Relaxed point defects in HfZr2Se6 (P-3m1)

Each is one defect in a periodic cell, named by the atoms that it adds and removes. Nearby atoms may have rearranged, and its site needn't be the most stable one. Unless it was free, the lattice is the bulk crystal's, which may come from another functional.

P in place of one Zr atom (Hf7PSe42Zr13, charge +1), relaxed in r2SCAN+rVV10:
63
Lattice="7.5515 6.5398 0 9.4393 -3.2699 0 3.7757 0 -18.5741" pbc="T T T"
Se 15.103 2.181 -17.052
Se 9.446 -1.092 -17.043
Se 13.214 -1.085 -17.045
Se 7.54 2.177 -17.04
Se 11.328 2.191 -17.043
Se 18.875 2.182 -17.046
Se 13.216 5.451 -17.048
Se 9.448 1.099 -14.003
Se 13.195 1.143 -13.99
Se 16.986 1.066 -13.964
Se 15.156 4.361 -13.975
Se 11.482 -2.274 -13.835
Se 5.488 1.016 -13.833
Se 11.36 4.533 -13.83
P 3.778 0.002 -12.376
Zr 7.591 -0.02 -12.399
Zr 11.335 0.029 -12.399
Zr 15.129 0.036 -12.402
Zr 9.429 3.237 -12.368
Zr 13.219 3.241 -12.357
Zr 16.959 3.294 -12.361
Se 13.202 -1.257 -10.928
Se 5.521 -0.999 -10.92
Se 9.623 5.525 -10.926
Se 9.396 -1.089 -10.785
Se 11.359 2.125 -10.772
Se 7.573 2.209 -10.8
Se 15.109 2.169 -10.759
Se 11.327 -2.184 -7.762
Se 5.668 1.086 -7.765
Se 9.441 1.085 -7.76
Se 13.217 1.073 -7.769
Se 7.565 4.362 -7.775
Se 11.329 4.353 -7.764
Se 15.098 4.36 -7.768
Zr 3.771 -0.009 -6.183
Zr 7.543 -0.007 -6.18
Zr 11.323 -0.011 -6.18
Zr 5.665 3.261 -6.186
Zr 9.44 3.263 -6.184
Zr 13.21 3.254 -6.187
Zr 16.985 3.267 -6.185
Se 5.655 -1.11 -4.61
Se 9.433 -1.108 -4.609
Se 3.775 2.164 -4.61
Se 7.545 2.168 -4.61
Se 11.322 2.165 -4.609
Se 15.097 2.162 -4.613
Se 9.432 5.435 -4.609
Se 7.558 -2.163 -1.564
Se 1.892 1.1 -1.564
Se 5.668 1.104 -1.56
Se 9.441 1.104 -1.565
Se 13.219 1.1 -1.561
Se 7.551 4.374 -1.563
Se 11.332 4.375 -1.565
Hf 9.442 -3.263 -0.02
Hf 3.78 0.001 -0.02
Hf 7.556 0.011 -0.019
Hf 11.324 0.004 -0.023
Hf 5.663 3.276 -0.019
Hf 9.443 3.279 -0.024
Hf 13.221 3.276 -0.025

P in place of one Zr atom (Hf7PSe42Zr13, charge -1), relaxed in r2SCAN+rVV10:
63
Lattice="7.5515 6.5398 0 9.4393 -3.2699 0 3.7757 0 -18.5741" pbc="T T T"
Hf 7.549 -0.004 -18.556
Hf 11.326 -0.001 -18.552
Hf 15.099 -0.003 -18.56
Hf 9.434 3.269 -18.555
Hf 13.212 3.271 -18.558
Hf 16.99 3.266 -18.559
Hf 11.325 6.538 -18.559
Se 9.437 -1.101 -17.015
Se 13.212 -1.099 -17.019
Se 7.541 2.17 -17.018
Se 11.321 2.178 -17.014
Se 15.097 2.172 -17.023
Se 18.873 2.173 -17.019
Se 13.208 5.443 -17.018
Se 9.384 1.081 -13.977
Se 13.184 1.087 -13.964
Se 16.962 1.067 -13.967
Se 15.082 4.348 -13.954
Se 11.393 -2.23 -13.875
Se 5.571 1.045 -13.857
Se 11.332 4.435 -13.871
P 3.741 -0.022 -12.359
Zr 7.517 -0.004 -12.364
Zr 11.308 -0.025 -12.398
Zr 15.06 -0.023 -12.377
Zr 9.437 3.258 -12.394
Zr 13.182 3.261 -12.359
Zr 16.969 3.253 -12.405
Se 13.161 -1.188 -10.884
Se 5.552 -1.069 -10.877
Se 9.485 5.471 -10.902
Se 9.405 -1.103 -10.808
Se 7.536 2.181 -10.794
Se 11.306 2.155 -10.795
Se 15.113 2.16 -10.786
Se 11.328 -2.174 -7.791
Se 5.664 1.094 -7.79
Se 9.44 1.095 -7.788
Se 13.216 1.088 -7.798
Se 7.559 4.367 -7.794
Se 11.325 4.365 -7.791
Se 15.1 4.369 -7.795
Zr 3.771 -0.001 -6.221
Zr 7.546 0.001 -6.219
Zr 11.324 -0.002 -6.22
Zr 5.662 3.27 -6.225
Zr 9.437 3.269 -6.219
Zr 13.209 3.266 -6.227
Zr 16.986 3.271 -6.224
Se 5.656 -1.1 -4.639
Se 9.432 -1.098 -4.638
Se 3.771 2.175 -4.638
Se 7.543 2.175 -4.636
Se 11.322 2.173 -4.637
Se 15.095 2.174 -4.642
Se 9.43 5.444 -4.637
Se 7.551 -2.173 -1.534
Se 1.889 1.092 -1.536
Se 5.664 1.094 -1.53
Se 9.436 1.095 -1.534
Se 13.215 1.093 -1.536
Se 7.549 4.363 -1.535
Se 11.327 4.364 -1.535

P in place of one Zr atom (Hf7PSe42Zr13, atomic moments summing to 0.6 μB), loosely relaxed in r2SCAN+rVV10:
63
Lattice="7.5515 6.5398 0 9.4393 -3.2699 0 3.7757 0 -18.5741" pbc="T T T"
Se 9.443 -1.095 -17.04
Se 13.216 -1.09 -17.042
Se 7.543 2.177 -17.039
Se 11.326 2.19 -17.04
Se 15.101 2.18 -17.043
Se 18.878 2.181 -17.039
Se 13.214 5.45 -17.038
Se 9.433 1.094 -13.971
Se 13.205 1.14 -13.973
Se 16.975 1.06 -13.961
Se 15.147 4.358 -13.958
Se 11.465 -2.256 -13.852
Se 5.522 1.025 -13.839
Se 11.358 4.507 -13.846
P 3.78 0.001 -12.376
Zr 7.559 -0.009 -12.381
Zr 11.352 0.002 -12.399
Zr 15.106 0.009 -12.39
Zr 9.445 3.261 -12.374
Zr 13.207 3.269 -12.358
Zr 16.989 3.28 -12.38
Se 13.199 -1.234 -10.907
Se 5.539 -1.017 -10.901
Se 9.589 5.515 -10.921
Se 9.407 -1.084 -10.807
Se 11.351 2.133 -10.789
Se 7.578 2.211 -10.8
Se 15.123 2.171 -10.787
Se 11.333 -2.183 -7.774
Se 5.666 1.084 -7.772
Se 9.442 1.087 -7.767
Se 13.217 1.078 -7.772
Se 7.562 4.361 -7.769
Se 11.329 4.36 -7.774
Se 15.099 4.361 -7.774
Zr 3.773 -0.008 -6.194
Zr 7.546 -0.005 -6.193
Zr 11.322 -0.013 -6.193
Zr 5.665 3.258 -6.196
Zr 9.444 3.263 -6.193
Zr 13.207 3.26 -6.199
Zr 16.99 3.271 -6.196
Se 5.657 -1.107 -4.619
Se 9.43 -1.102 -4.614
Se 3.771 2.166 -4.618
Se 7.549 2.167 -4.618
Se 11.324 2.161 -4.616
Se 15.096 2.166 -4.627
Se 9.431 5.436 -4.619
Se 7.556 -2.166 -1.552
Se 1.893 1.102 -1.555
Se 5.668 1.102 -1.55
Se 9.443 1.105 -1.556
Se 13.218 1.1 -1.56
Se 7.552 4.37 -1.555
Se 11.335 4.372 -1.557
Hf 9.442 -3.266 -0.01
Hf 3.777 0.001 -0.01
Hf 7.556 0.009 -0.007
Hf 11.327 0.006 -0.013
Hf 5.66 3.278 -0.01
Hf 9.443 3.28 -0.013
Hf 13.22 3.27 -0.013

P in place of one Zr atom (Hf7PSe42Zr13, charge +1), relaxed in HSE06:
63
Lattice="7.5515 6.5398 0 9.4393 -3.2699 0 3.7757 0 -18.5741" pbc="T T T"
Se 9.443 -1.095 -17.038
Se 13.214 -1.09 -17.045
Se 7.543 2.176 -17.035
Se 11.326 2.189 -17.04
Se 15.102 2.18 -17.044
Se 18.876 2.179 -17.04
Se 13.215 5.45 -17.042
Se 9.452 1.105 -13.989
Se 16.976 1.058 -13.956
Se 13.187 1.157 -13.976
Se 15.173 4.357 -13.968
Se 11.506 -2.294 -13.801
Se 5.45 0.999 -13.795
Se 11.355 4.568 -13.795
P 3.779 0.001 -12.383
Zr 7.597 -0.026 -12.405
Zr 11.332 0.032 -12.402
Zr 15.139 0.042 -12.402
Zr 9.417 3.233 -12.369
Zr 13.22 3.239 -12.363
Zr 16.956 3.298 -12.362
Se 13.201 -1.294 -10.973
Se 5.496 -0.975 -10.966
Se 9.663 5.543 -10.97
Se 9.379 -1.087 -10.798
Se 11.365 2.113 -10.79
Se 7.58 2.215 -10.814
Se 15.102 2.168 -10.778
Se 11.33 -2.183 -7.758
Se 5.668 1.088 -7.763
Se 9.441 1.086 -7.757
Se 13.219 1.078 -7.765
Se 7.562 4.361 -7.767
Se 11.33 4.358 -7.758
Se 15.1 4.361 -7.767
Zr 3.776 -0.007 -6.191
Zr 7.544 -0.007 -6.189
Zr 11.325 -0.011 -6.188
Zr 5.666 3.26 -6.195
Zr 9.441 3.262 -6.191
Zr 13.213 3.258 -6.195
Zr 16.988 3.265 -6.193
Se 5.657 -1.11 -4.634
Se 9.432 -1.104 -4.635
Se 3.775 2.167 -4.634
Se 7.548 2.166 -4.634
Se 11.323 2.164 -4.634
Se 15.097 2.164 -4.638
Se 9.432 5.437 -4.637
Se 7.556 -2.165 -1.54
Se 1.893 1.1 -1.539
Se 5.667 1.103 -1.537
Se 9.442 1.104 -1.541
Se 13.217 1.1 -1.543
Se 7.551 4.369 -1.541
Se 11.334 4.372 -1.542
Hf 9.44 -3.266 -0.009
Hf 3.778 0.002 -0.008
Hf 7.553 0.009 -0.006
Hf 11.326 0.005 -0.012
Hf 5.661 3.277 -0.007
Hf 9.443 3.279 -0.012
Hf 13.22 3.272 -0.012

P in place of one Zr atom (Hf7PSe42Zr13, charge -1), relaxed in HSE06:
63
Lattice="7.5515 6.5398 0 9.4393 -3.2699 0 3.7757 0 -18.5741" pbc="T T T"
Hf 7.55 -0.001 -18.556
Hf 11.324 -0.003 -18.553
Hf 15.1 -0.002 -18.56
Hf 9.433 3.267 -18.555
Hf 13.214 3.27 -18.558
Hf 16.988 3.265 -18.559
Hf 11.324 6.537 -18.558
Se 9.434 -1.102 -17.025
Se 13.212 -1.098 -17.029
Se 7.541 2.171 -17.024
Se 11.321 2.175 -17.026
Se 15.096 2.171 -17.028
Se 18.872 2.171 -17.028
Se 13.21 5.442 -17.029
Se 9.379 1.081 -13.952
Se 16.955 1.075 -13.954
Se 11.398 -2.228 -13.852
Se 13.195 1.087 -13.949
Se 15.079 4.34 -13.94
Se 5.569 1.041 -13.832
Se 11.337 4.441 -13.84
P 3.741 -0.017 -12.363
Zr 7.511 -0.01 -12.364
Zr 11.313 -0.022 -12.401
Zr 15.062 -0.028 -12.376
Zr 9.434 3.264 -12.398
Zr 13.186 3.258 -12.357
Zr 16.973 3.26 -12.405
Se 13.16 -1.194 -10.909
Se 5.54 -1.071 -10.905
Se 9.495 5.478 -10.932
Se 9.411 -1.092 -10.827
Se 7.542 2.173 -10.813
Se 11.3 2.158 -10.816
Se 15.121 2.156 -10.809
Se 11.328 -2.177 -7.771
Se 5.665 1.096 -7.78
Se 9.437 1.093 -7.77
Se 13.216 1.094 -7.779
Se 7.554 4.364 -7.778
Se 11.326 4.365 -7.774
Se 15.103 4.368 -7.782
Zr 3.776 0 -6.22
Zr 7.541 -0.002 -6.219
Zr 11.325 -0.002 -6.22
Zr 5.66 3.267 -6.223
Zr 9.435 3.269 -6.218
Zr 13.213 3.271 -6.225
Zr 16.982 3.267 -6.222
Se 9.43 -1.098 -4.656
Se 3.769 2.173 -4.651
Se 7.543 2.172 -4.651
Se 11.324 2.174 -4.655
Se 15.092 2.169 -4.654
Se 9.432 5.446 -4.655
Se 5.654 -1.101 -4.647
Se 7.55 -2.175 -1.524
Se 1.888 1.094 -1.525
Se 5.665 1.094 -1.523
Se 9.435 1.094 -1.524
Se 13.215 1.094 -1.528
Se 7.549 4.362 -1.524
Se 11.327 4.367 -1.525

P in place of one Zr atom (Hf7PSe42Zr13, atomic moments summing to 0.6 μB), relaxed in HSE06:
63
Lattice="7.5515 6.5398 0 9.4393 -3.2699 0 3.7757 0 -18.5741" pbc="T T T"
Se 9.44 -1.093 -17.044
Se 13.216 -1.091 -17.045
Se 7.547 2.178 -17.044
Se 11.327 2.184 -17.043
Se 15.102 2.179 -17.046
Se 18.877 2.18 -17.044
Se 13.214 5.448 -17.045
Se 9.425 1.096 -13.975
Se 13.204 1.128 -13.964
Se 16.98 1.069 -13.95
Se 15.138 4.356 -13.949
Se 11.468 -2.254 -13.825
Se 5.521 1.026 -13.806
Se 11.361 4.508 -13.815
P 3.78 0.001 -12.38
Zr 7.572 -0.014 -12.382
Zr 11.336 0.016 -12.404
Zr 15.113 0.023 -12.387
Zr 9.44 3.249 -12.38
Zr 13.216 3.254 -12.358
Zr 16.98 3.284 -12.38
Se 9.593 5.514 -10.956
Se 13.193 -1.235 -10.947
Se 5.536 -1.018 -10.936
Se 9.416 -1.086 -10.814
Se 11.348 2.142 -10.801
Se 7.574 2.202 -10.816
Se 15.128 2.175 -10.789
Se 11.332 -2.18 -7.759
Se 5.667 1.086 -7.758
Se 9.443 1.089 -7.757
Se 13.217 1.083 -7.76
Se 7.558 4.359 -7.758
Se 11.328 4.36 -7.759
Se 15.104 4.36 -7.761
Zr 3.774 -0.007 -6.196
Zr 7.548 -0.005 -6.195
Zr 11.324 -0.01 -6.195
Zr 5.662 3.259 -6.198
Zr 9.441 3.263 -6.195
Zr 13.211 3.263 -6.201
Zr 16.992 3.266 -6.198
Se 5.658 -1.105 -4.636
Se 9.432 -1.105 -4.633
Se 3.771 2.166 -4.634
Se 7.547 2.167 -4.634
Se 11.325 2.164 -4.634
Se 15.097 2.166 -4.643
Se 9.433 5.436 -4.634
Se 7.556 -2.167 -1.542
Se 1.892 1.102 -1.543
Se 5.668 1.102 -1.537
Se 9.441 1.103 -1.544
Se 13.219 1.1 -1.545
Se 7.555 4.371 -1.543
Se 11.333 4.372 -1.543
Hf 9.441 -3.265 -0.007
Hf 3.776 0.003 -0.006
Hf 7.556 0.006 -0.003
Hf 11.326 0.005 -0.009
Hf 5.664 3.278 -0.005
Hf 9.442 3.278 -0.008
Hf 13.219 3.272 -0.008

One Se vacancy (Hf7Se41Zr14, charge +2), relaxed in r2SCAN+rVV10:
62
Lattice="7.5514 6.5397 0 9.4393 -3.2699 0 3.7757 0 -18.5739" pbc="T T T"
Hf 3.777 -0.001 -18.566
Hf 7.552 -0.004 -18.565
Hf 11.325 -0.005 -18.566
Hf 15.094 0.001 -18.566
Hf 9.441 3.269 -18.569
Hf 13.213 3.267 -18.564
Hf 16.989 3.268 -18.566
Se 9.438 -1.101 -17.003
Se 13.21 -1.099 -17.007
Se 7.546 2.174 -17.009
Se 11.324 2.169 -17.006
Se 15.098 2.172 -17.003
Se 18.876 2.173 -17.004
Se 13.213 5.443 -17.004
Se 17.121 1.136 -14.004
Se 9.349 1.175 -14.022
Se 11.327 4.226 -14.017
Se 11.397 -2.138 -13.902
Se 13.222 1.02 -13.899
Se 5.628 1.124 -13.915
Se 15.109 4.358 -13.93
Zr 3.788 -0.276 -12.563
Zr 11.085 0.137 -12.553
Zr 15.353 0.131 -12.549
Zr 7.445 -0.005 -12.345
Zr 13.298 3.163 -12.328
Zr 17.038 3.389 -12.348
Zr 9.454 3.263 -12.242
Se 5.609 -1.094 -10.806
Se 9.472 -1.043 -10.792
Se 11.334 2.068 -10.775
Se 15.153 2.119 -10.791
Se 7.472 2.22 -10.78
Se 9.535 5.498 -10.802
Se 11.339 -2.165 -7.797
Se 5.664 1.103 -7.794
Se 9.446 1.102 -7.789
Se 13.222 1.09 -7.794
Se 7.561 4.368 -7.788
Se 11.334 4.368 -7.788
Se 15.109 4.37 -7.796
Zr 3.777 0.002 -6.196
Zr 7.553 0.002 -6.201
Zr 11.33 0.002 -6.195
Zr 5.669 3.272 -6.193
Zr 9.444 3.272 -6.196
Zr 13.221 3.267 -6.202
Zr 16.998 3.276 -6.202
Se 5.662 -1.094 -4.636
Se 9.435 -1.093 -4.632
Se 3.773 2.178 -4.629
Se 7.549 2.175 -4.632
Se 11.329 2.178 -4.631
Se 15.104 2.181 -4.634
Se 9.436 5.449 -4.631
Se 7.553 -2.178 -1.526
Se 1.891 1.094 -1.524
Se 5.665 1.093 -1.525
Se 9.439 1.095 -1.529
Se 13.217 1.092 -1.523
Se 7.555 4.363 -1.527
Se 11.327 4.362 -1.524

One Se vacancy (Hf7Se41Zr14, charge +1, atomic moments summing to 0.6 μB), relaxed in r2SCAN+rVV10:
62
Lattice="7.5514 6.5397 0 9.4393 -3.2699 0 3.7757 0 -18.5739" pbc="T T T"
Se 9.435 -1.101 -17.025
Se 13.208 -1.1 -17.031
Se 7.541 2.172 -17.034
Se 11.32 2.165 -17.032
Se 15.094 2.17 -17.026
Se 18.874 2.172 -17.029
Se 13.208 5.443 -17.028
Se 17.1 1.137 -14.026
Se 9.332 1.164 -14.029
Se 11.321 4.224 -14.032
Se 11.388 -2.141 -13.917
Se 13.219 1 -13.916
Se 5.605 1.129 -13.908
Se 15.088 4.37 -13.941
Zr 3.793 -0.286 -12.562
Zr 11.087 0.153 -12.556
Zr 15.348 0.14 -12.548
Zr 17.029 3.378 -12.365
Zr 7.445 0.005 -12.338
Zr 13.296 3.155 -12.347
Zr 9.445 3.272 -12.267
Se 5.613 -1.091 -10.804
Se 9.495 -1.045 -10.804
Se 11.336 2.086 -10.78
Se 15.162 2.135 -10.793
Se 7.493 2.231 -10.778
Se 9.537 5.52 -10.808
Se 11.341 -2.162 -7.775
Se 5.665 1.11 -7.778
Se 9.449 1.107 -7.771
Se 13.228 1.095 -7.782
Se 7.567 4.371 -7.776
Se 11.336 4.368 -7.775
Se 15.114 4.373 -7.782
Zr 3.782 -0.004 -6.189
Zr 7.554 0.001 -6.197
Zr 11.335 0.007 -6.188
Zr 5.676 3.276 -6.187
Zr 9.446 3.274 -6.19
Zr 13.225 3.268 -6.197
Zr 16.998 3.27 -6.195
Se 5.666 -1.092 -4.623
Se 9.439 -1.091 -4.627
Se 3.78 2.18 -4.622
Se 7.551 2.178 -4.621
Se 11.333 2.186 -4.62
Se 15.104 2.185 -4.619
Se 9.439 5.455 -4.618
Se 7.548 -2.18 -1.548
Se 1.888 1.091 -1.544
Se 5.662 1.091 -1.545
Se 9.435 1.094 -1.548
Se 13.214 1.093 -1.543
Se 7.552 4.362 -1.545
Se 11.325 4.36 -1.544
Hf 3.774 -0.006 -0.006
Hf 7.548 -0.007 -0.008
Hf 11.317 0 -0.009
Hf 5.661 3.267 -0.01
Hf 9.436 3.267 -0.005
Hf 13.211 3.268 -0.004
Hf 16.988 3.269 -0.008

One Se vacancy (Hf7Se41Zr14), loosely relaxed in r2SCAN+rVV10:
62
Lattice="7.5514 6.5397 0 9.4393 -3.2699 0 3.7757 0 -18.5739" pbc="T T T"
Hf 3.785 0.008 -18.551
Hf 11.33 0.005 -18.553
Hf 16.999 3.269 -18.552
Hf 7.555 0.005 -18.544
Hf 15.11 0.005 -18.544
Hf 9.448 3.274 -18.546
Hf 13.22 3.274 -18.547
Se 9.443 -1.094 -17.009
Se 13.216 -1.088 -17.008
Se 7.558 2.182 -17.002
Se 11.33 2.177 -17.004
Se 15.11 2.181 -17.005
Se 18.887 2.181 -17.008
Se 13.22 5.451 -17.004
Se 11.318 -2.185 -13.96
Se 5.658 1.09 -13.964
Se 9.431 1.084 -13.964
Se 13.205 1.088 -13.964
Se 16.983 1.089 -13.962
Se 11.322 4.357 -13.962
Se 15.095 4.358 -13.966
Zr 3.775 -0.001 -12.387
Zr 7.545 -0.005 -12.388
Zr 11.32 -0.005 -12.385
Zr 15.093 -0.001 -12.386
Zr 9.432 3.264 -12.394
Zr 13.212 3.267 -12.388
Zr 16.98 3.266 -12.387
Se 5.653 -1.101 -10.806
Se 9.427 -1.105 -10.806
Se 13.202 -1.102 -10.81
Se 7.536 2.165 -10.81
Se 11.315 2.168 -10.811
Se 15.085 2.167 -10.804
Se 9.427 5.438 -10.813
Se 9.305 1.139 -7.827
Se 11.323 4.231 -7.833
Se 7.634 4.407 -7.845
Se 11.373 -2.147 -7.722
Se 13.212 0.987 -7.72
Se 5.586 1.145 -7.71
Se 15.078 4.381 -7.75
Zr 3.806 -0.283 -6.35
Zr 11.09 0.167 -6.35
Zr 5.899 3.423 -6.342
Zr 13.303 3.149 -6.153
Zr 17.028 3.364 -6.171
Zr 7.417 0.009 -6.129
Zr 9.438 3.269 -6.086
Se 5.606 -1.103 -4.578
Se 9.504 -1.04 -4.614
Se 11.343 2.099 -4.576
Se 15.175 2.142 -4.576
Se 7.497 2.243 -4.568
Se 9.551 5.546 -4.608
Se 7.563 -2.168 -1.524
Se 1.902 1.107 -1.525
Se 5.667 1.104 -1.526
Se 9.45 1.102 -1.516
Se 13.225 1.094 -1.526
Se 7.563 4.373 -1.517
Se 11.336 4.372 -1.515

One Se vacancy (Hf7Se41Zr14, charge +2), relaxed in HSE06:
62
Lattice="7.5514 6.5397 0 9.4393 -3.2699 0 3.7757 0 -18.5739" pbc="T T T"
Se 9.441 -1.095 -17.059
Se 13.214 -1.092 -17.063
Se 7.552 2.177 -17.053
Se 11.327 2.177 -17.055
Se 15.105 2.179 -17.054
Se 18.879 2.179 -17.059
Se 13.217 5.449 -17.057
Se 11.33 -2.181 -13.922
Se 5.668 1.094 -13.923
Se 9.442 1.091 -13.92
Se 13.216 1.095 -13.922
Se 16.992 1.094 -13.922
Se 11.33 4.364 -13.92
Se 15.106 4.363 -13.926
Zr 3.778 0 -12.371
Zr 7.548 -0.006 -12.374
Zr 11.324 -0.008 -12.372
Zr 15.095 -0.001 -12.372
Zr 9.435 3.268 -12.378
Zr 13.216 3.27 -12.373
Zr 16.986 3.269 -12.374
Se 5.659 -1.097 -10.791
Se 9.434 -1.101 -10.793
Se 13.21 -1.099 -10.794
Se 7.545 2.169 -10.796
Se 11.322 2.169 -10.801
Se 15.095 2.17 -10.793
Se 9.434 5.442 -10.796
Se 9.317 1.183 -7.81
Se 11.322 4.209 -7.818
Se 7.686 4.421 -7.797
Se 11.41 -2.127 -7.684
Se 13.214 1.003 -7.69
Se 5.597 1.144 -7.712
Se 15.094 4.361 -7.719
Zr 3.789 -0.298 -6.378
Zr 11.063 0.151 -6.366
Zr 5.92 3.413 -6.363
Zr 7.406 0 -6.156
Zr 17.036 3.406 -6.159
Zr 13.289 3.151 -6.138
Zr 9.449 3.268 -6.051
Se 5.591 -1.117 -4.624
Se 9.445 -1.019 -4.624
Se 11.317 2.071 -4.595
Se 15.16 2.125 -4.62
Se 7.47 2.228 -4.605
Se 9.53 5.501 -4.63
Se 7.556 -2.169 -1.56
Se 1.896 1.103 -1.559
Se 5.665 1.103 -1.563
Se 9.446 1.1 -1.557
Se 13.223 1.094 -1.563
Se 7.557 4.366 -1.558
Se 11.331 4.371 -1.557
Hf 0.005 0.002 -0.011
Hf 3.782 0.004 -0.006
Hf 7.551 0.006 -0.011
Hf 11.333 0.005 -0.006
Hf 5.668 3.272 -0.005
Hf 9.443 3.272 -0.007
Hf 13.218 3.268 -0.012

One Se vacancy (Hf7Se41Zr14, charge +1, atomic moments summing to 0.6 μB), relaxed in HSE06:
62
Lattice="7.5514 6.5397 0 9.4393 -3.2699 0 3.7757 0 -18.5739" pbc="T T T"
Hf 7.556 0.003 -18.572
Hf 15.109 0.004 -18.571
Hf 9.445 3.273 -18.571
Hf 13.221 3.274 -18.572
Se 9.443 -1.092 -17.048
Se 13.217 -1.093 -17.048
Se 7.554 2.177 -17.04
Se 11.329 2.176 -17.044
Se 15.108 2.178 -17.043
Se 18.88 2.18 -17.048
Se 13.219 5.45 -17.042
Se 11.326 -2.182 -13.936
Se 5.666 1.093 -13.938
Se 9.439 1.089 -13.936
Se 13.213 1.094 -13.939
Se 16.99 1.092 -13.936
Se 11.329 4.362 -13.936
Se 15.103 4.36 -13.939
Zr 3.777 -0.001 -12.382
Zr 7.547 -0.007 -12.383
Zr 11.324 -0.008 -12.382
Zr 15.093 -0.001 -12.383
Zr 9.435 3.266 -12.387
Zr 13.213 3.267 -12.381
Zr 16.984 3.267 -12.381
Se 5.656 -1.1 -10.81
Se 9.432 -1.102 -10.812
Se 13.207 -1.101 -10.813
Se 7.539 2.169 -10.819
Se 11.319 2.166 -10.819
Se 15.092 2.168 -10.81
Se 9.433 5.44 -10.817
Se 9.295 1.171 -7.813
Se 11.323 4.203 -7.822
Se 7.673 4.422 -7.816
Se 11.405 -2.132 -7.686
Se 13.213 0.978 -7.685
Se 5.579 1.148 -7.689
Se 15.077 4.374 -7.724
Zr 3.797 -0.311 -6.365
Zr 11.056 0.167 -6.361
Zr 5.928 3.424 -6.349
Zr 17.029 3.391 -6.167
Zr 7.412 0.007 -6.137
Zr 13.296 3.139 -6.146
Zr 9.437 3.276 -6.07
Se 5.598 -1.12 -4.613
Se 9.47 -1.024 -4.624
Se 11.319 2.087 -4.595
Se 15.177 2.143 -4.605
Se 7.497 2.234 -4.588
Se 9.533 5.52 -4.63
Se 7.56 -2.17 -1.546
Se 1.898 1.103 -1.544
Se 5.668 1.102 -1.546
Se 9.45 1.102 -1.54
Se 13.224 1.096 -1.546
Se 7.56 4.368 -1.54
Se 11.333 4.372 -1.543
Hf 0.007 0.003 -0.003
Hf 7.556 0.004 -0.005
Hf 13.219 3.272 -0.006

One Se vacancy (Hf7Se41Zr14), relaxed in HSE06:
62
Lattice="7.5514 6.5397 0 9.4393 -3.2699 0 3.7757 0 -18.5739" pbc="T T T"
Hf 3.783 0.004 -18.557
Hf 7.557 0.004 -18.551
Hf 11.334 0.005 -18.56
Hf 15.11 0.005 -18.551
Hf 9.448 3.274 -18.552
Hf 13.221 3.275 -18.553
Hf 16.997 3.274 -18.559
Se 9.446 -1.09 -17.024
Se 13.218 -1.091 -17.023
Se 7.557 2.18 -17.016
Se 11.33 2.177 -17.02
Se 15.111 2.18 -17.02
Se 18.882 2.181 -17.023
Se 13.221 5.451 -17.018
Se 11.32 -2.184 -13.945
Se 5.659 1.09 -13.946
Se 9.433 1.086 -13.946
Se 13.206 1.089 -13.946
Se 16.984 1.09 -13.945
Se 11.322 4.358 -13.945
Se 15.096 4.358 -13.946
Zr 3.773 -0.002 -12.385
Zr 7.544 -0.005 -12.385
Zr 11.319 -0.008 -12.383
Zr 15.091 -0.002 -12.385
Zr 9.432 3.265 -12.391
Zr 13.21 3.267 -12.385
Zr 16.982 3.267 -12.383
Se 5.651 -1.103 -10.82
Se 9.425 -1.105 -10.82
Se 13.201 -1.104 -10.823
Se 7.534 2.166 -10.828
Se 11.313 2.164 -10.828
Se 15.086 2.166 -10.82
Se 9.427 5.437 -10.827
Se 9.279 1.16 -7.811
Se 11.324 4.196 -7.827
Se 7.66 4.426 -7.838
Se 11.397 -2.142 -7.693
Se 13.218 0.96 -7.678
Se 5.565 1.151 -7.668
Se 15.067 4.386 -7.723
Zr 11.061 0.181 -6.355
Zr 3.805 -0.324 -6.35
Zr 5.939 3.438 -6.341
Zr 17.031 3.369 -6.169
Zr 7.418 0.014 -6.122
Zr 13.299 3.137 -6.148
Zr 9.432 3.283 -6.084
Se 5.612 -1.119 -4.596
Se 9.497 -1.03 -4.625
Se 11.323 2.104 -4.591
Se 7.519 2.238 -4.571
Se 15.189 2.155 -4.592
Se 9.54 5.548 -4.62
Se 7.563 -2.168 -1.52
Se 1.9 1.105 -1.518
Se 5.67 1.103 -1.521
Se 9.453 1.104 -1.515
Se 13.225 1.099 -1.52
Se 7.563 4.371 -1.514
Se 11.335 4.373 -1.515

Se in place of one Zr atom (Hf7Se43Zr13), relaxed in r2SCAN+rVV10:
63
Lattice="7.5514 6.5397 0 9.4393 -3.2699 0 3.7757 0 -18.5739" pbc="T T T"
Hf 11.331 0.001 -18.572
Se 9.441 -1.099 -17.027
Se 13.216 -1.096 -17.033
Se 7.545 2.172 -17.03
Se 11.327 2.18 -17.026
Se 15.102 2.173 -17.035
Se 18.878 2.174 -17.034
Se 13.214 5.444 -17.034
Se 9.414 1.099 -13.987
Se 13.211 1.096 -13.974
Se 16.991 1.079 -13.981
Se 15.11 4.367 -13.972
Se 11.378 -2.19 -13.927
Se 5.642 1.073 -13.906
Se 11.356 4.403 -13.923
Se 3.777 0.001 -12.361
Zr 7.577 -0.008 -12.357
Zr 11.323 0.013 -12.398
Zr 15.116 0.004 -12.388
Zr 13.221 3.242 -12.389
Zr 9.445 3.254 -12.395
Zr 16.97 3.273 -12.423
Se 9.47 5.469 -10.861
Se 5.623 -1.081 -10.842
Se 9.438 -1.092 -10.806
Se 13.193 -1.126 -10.841
Se 7.562 2.196 -10.796
Se 11.341 2.171 -10.804
Se 15.139 2.173 -10.795
Se 11.331 -2.175 -7.77
Se 5.668 1.095 -7.77
Se 9.443 1.095 -7.77
Se 13.219 1.088 -7.779
Se 7.561 4.367 -7.775
Se 11.329 4.365 -7.771
Se 15.104 4.368 -7.779
Zr 3.775 -0.001 -6.193
Zr 7.55 0 -6.194
Zr 11.326 -0.003 -6.194
Zr 5.666 3.269 -6.197
Zr 9.442 3.269 -6.192
Zr 13.213 3.268 -6.201
Zr 16.991 3.27 -6.197
Se 5.659 -1.101 -4.619
Se 9.433 -1.098 -4.618
Se 3.774 2.175 -4.618
Se 7.547 2.174 -4.617
Se 11.326 2.172 -4.618
Se 15.096 2.174 -4.622
Se 9.432 5.444 -4.617
Se 7.556 -2.172 -1.546
Se 1.894 1.094 -1.548
Se 5.669 1.095 -1.543
Se 9.441 1.097 -1.547
Se 13.219 1.095 -1.548
Se 7.553 4.365 -1.547
Se 11.333 4.366 -1.547
Hf 0.002 0 -0.004
Hf 3.778 -0.002 -0.001
Hf 11.326 -0.001 -0.005
Hf 5.663 3.27 -0.001
Hf 9.441 3.272 -0.003
Hf 13.218 3.268 -0.004
